Relaxed crystal structures

Sc3GaN (Pm-3m), relaxed in PBEsol:
{"group": "Pm-3m", "cell": {"a": 4.335}, "sites": [["Sc", "3c", 0, 0.5, 0.5], ["Ga", "1a", 0, 0, 0], ["N", "1b", 0.5, 0.5, 0.5]]}
